Relaxed crystal structures

Mg4CdO5 (C2/m), relaxed in r2SCAN:
{"group": "C2/m", "cell": {"a": 10.151, "b": 3.043, "c": 7.533, "beta": 119.53}, "sites": [["Cd", "2a", 0, 0, 0], ["Mg", "4i", 0.4015, 0, 0.5966], ["Mg", "4i", 0.8011, 0, 0.2067], ["O", "2c", 0, 0, 0.5], ["O", "4i", 0.2068, 0, 0.3139], ["O", "4i", 0.6092, 0, 0.8849]]}

NaLiCdGeO4 (Pc), relaxed in r2SCAN:
{"group": "Pn", "cell": {"a": 6.667, "b": 5.829, "c": 5.331, "beta": 89.78}, "sites": [["Na", "2a", 0.25, 0.3442, 0.985], ["Li", "2a", 0.7558, 0.3214, 0.9934], ["Cd", "2a", 0.5068, 0.8421, 0.9899], ["Ge", "2a", 0.0039, 0.8257, 0.9971], ["O", "2a", 0.2193, 0.7065, 0.8561], ["O", "2a", 0.791, 0.6605, 0.9138], ["O", "2a", 0.9818, 0.1153, 0.903], ["O", "2a", 0.5283, 0.186, 0.8251]]}

Li5Cd2GaGe2O10 (P21), relaxed in r2SCAN:
{"group": "P2_1", "cell": {"a": 16.319, "b": 5.106, "c": 5.489, "beta": 90.15}, "sites": [["Ga", "2a", 0.997, 0.9854, 0.8324], ["Cd", "2a", 0.1955, 0.9781, 0.8077], ["Ge", "2a", 0.3992, 0.9916, 0.8123], ["Cd", "2a", 0.6035, 0.9792, 0.8202], ["Ge", "2a", 0.8051, 0.9953, 0.8251], ["Li", "2a", 0.0944, 0.978, 0.3301], ["Li", "2a", 0.2971, 0.9847, 0.3261], ["Li", "2a", 0.4998, 0.9852, 0.3302], ["Li", "2a", 0.7029, 0.9853, 0.3341], ["Li", "2a", 0.9066, 0.9885, 0.3325], ["O", "2a", 0.0809, 0.8622, 0.6515], ["O", "2a", 0.3136, 0.863, 0.6589], ["O", "2a", 0.4864, 0.8653, 0.6652], ["O", "2a", 0.7215, 0.8619, 0.666], ["O", "2a", 0.897, 0.8749, 0.6882], ["O", "2a", 0.9999, 0.8473, 0.1448], ["O", "2a", 0.1967, 0.838, 0.1957], ["O", "2a", 0.3984, 0.912, 0.1269], ["O", "2a", 0.6015, 0.8362, 0.2046], ["O", "2a", 0.803, 0.9124, 0.1371]]}

Na3Cd2SbO6 (C2/m), relaxed in r2SCAN:
{"group": "C2/m", "cell": {"a": 5.693, "b": 9.811, "c": 5.739, "beta": 109.94}, "sites": [["Sb", "2a", 0, 0, 0], ["Cd", "4g", 0, 0.3333, 0], ["Na", "2d", 0, 0.5, 0.5], ["Na", "4h", 0, 0.1688, 0.5], ["O", "4i", 0.7793, 0, 0.2095], ["O", "8j", 0.2183, 0.1468, 0.2171]]}

Li2CdGeO4 (Pc), relaxed in SCAN:
{"group": "Pn", "cell": {"a": 6.445, "b": 5.67, "c": 5.158, "beta": 90.28}, "sites": [["Cd", "2a", 0.25, 0.3422, 0.985], ["Li", "2a", 0.756, 0.3143, 0.9893], ["Li", "2a", 0.5041, 0.846, 0.989], ["Ge", "2a", 0.004, 0.8375, 0.9933], ["O", "2a", 0.2323, 0.7072, 0.8679], ["O", "2a", 0.7799, 0.6684, 0.9134], ["O", "2a", 0.9865, 0.1254, 0.868], ["O", "2a", 0.5205, 0.1598, 0.8345]]}

Na6MgCd3Sb2O12 (P2), relaxed in r2SCAN:
{"group": "P2", "cell": {"a": 5.598, "b": 9.679, "c": 5.726, "beta": 109.52}, "sites": [["Sb", "1a", 0, 0.006, 0], ["Sb", "1c", 0.5, 0.4945, 0], ["Mg", "1a", 0, 0.3341, 0], ["Cd", "1a", 0, 0.6655, 0], ["Cd", "1c", 0.5, 0.833, 0], ["Cd", "1c", 0.5, 0.1681, 0], ["Na", "1b", 0, 0.4977, 0.5], ["Na", "1b", 0, 0.1748, 0.5], ["Na", "1b", 0, 0.8325, 0.5], ["Na", "1d", 0.5, 0.0057, 0.5], ["Na", "1d", 0.5, 0.328, 0.5], ["Na", "1d", 0.5, 0.6643, 0.5], ["O", "2e", 0.7783, 0.0019, 0.2125], ["O", "2e", 0.2672, 0.4885, 0.2038], ["O", "2e", 0.2092, 0.1602, 0.2099], ["O", "2e", 0.2192, 0.8567, 0.2176], ["O", "2e", 0.7156, 0.6444, 0.2177], ["O", "2e", 0.7368, 0.3504, 0.2095]]}

Li2CdZnGeO5 (P21), relaxed in SCAN:
{"group": "P2_1", "cell": {"a": 16.429, "b": 5.147, "c": 5.552, "beta": 89.7}, "sites": [["Zn", "2a", 0.9986, 0.985, 0.8367], ["Zn", "2a", 0.0924, 0.9765, 0.3363], ["Cd", "2a", 0.2002, 0.9782, 0.8186], ["Ge", "2a", 0.4009, 0.9892, 0.8145], ["Cd", "2a", 0.602, 0.9788, 0.8253], ["Ge", "2a", 0.8019, 0.9851, 0.8177], ["Li", "2a", 0.3006, 0.9829, 0.3329], ["Li", "2a", 0.4995, 0.9838, 0.3322], ["Li", "2a", 0.7001, 0.9836, 0.3311], ["Li", "2a", 0.903, 0.9861, 0.3232], ["O", "2a", 0.0909, 0.8542, 0.6597], ["O", "2a", 0.3163, 0.8606, 0.6622], ["O", "2a", 0.4874, 0.8632, 0.6658], ["O", "2a", 0.7173, 0.8605, 0.6617], ["O", "2a", 0.8915, 0.8639, 0.6776], ["O", "2a", -0.001, 0.8618, 0.1655], ["O", "2a", 0.1993, 0.8302, 0.2027], ["O", "2a", 0.3993, 0.908, 0.126], ["O", "2a", 0.5997, 0.8318, 0.2018], ["O", "2a", 0.7977, 0.9067, 0.1267]]}

LiCdZnGaO4 (Pc), relaxed in r2SCAN:
{"group": "Pn", "cell": {"a": 6.7, "b": 5.578, "c": 5.231, "beta": 90.25}, "sites": [["Zn", "2a", 0.25, 0.3314, 0.988], ["Li", "2a", 0.7511, 0.3331, 0.9893], ["Cd", "2a", 0.5003, 0.8268, 0.9862], ["Ga", "2a", 0.0015, 0.8176, 0.9931], ["O", "2a", 0.2219, 0.6613, 0.8635], ["O", "2a", 0.779, 0.6641, 0.8637], ["O", "2a", 0.0049, 0.1428, 0.9107], ["O", "2a", 0.4992, 0.2018, 0.8469]]}

Na3Cd2SbO6 (Fddd), relaxed in r2SCAN:
{"group": "Fddd", "origin": 2, "cell": {"a": 6.551, "b": 9.375, "c": 19.495}, "sites": [["Sb", "8a", 0.125, 0.125, 0.125], ["Cd", "16g", 0.125, 0.125, 0.2937], ["Na", "16g", 0.125, 0.125, 0.4623], ["Na", "8b", 0.125, 0.125, 0.625], ["O", "16f", 0.125, 0.3394, 0.125], ["O", "32h", 0.0933, 0.3726, 0.3012]]}

Na3Cd2SbO6 (C2/c), relaxed in r2SCAN:
{"group": "C2/c", "cell": {"a": 5.671, "b": 9.847, "c": 10.97, "beta": 100.25}, "sites": [["Sb", "4e", 0, 0.0841, 0.25], ["Cd", "4e", 0, 0.4177, 0.25], ["Cd", "4e", 0, 0.7511, 0.25], ["Na", "8f", 0.2528, 0.0839, 0.0002], ["Na", "4d", 0.25, 0.25, 0.5], ["O", "8f", 0.11, 0.23, 0.1424], ["O", "8f", 0.1706, 0.5847, 0.1415], ["O", "8f", 0.1114, 0.9384, 0.1444]]}
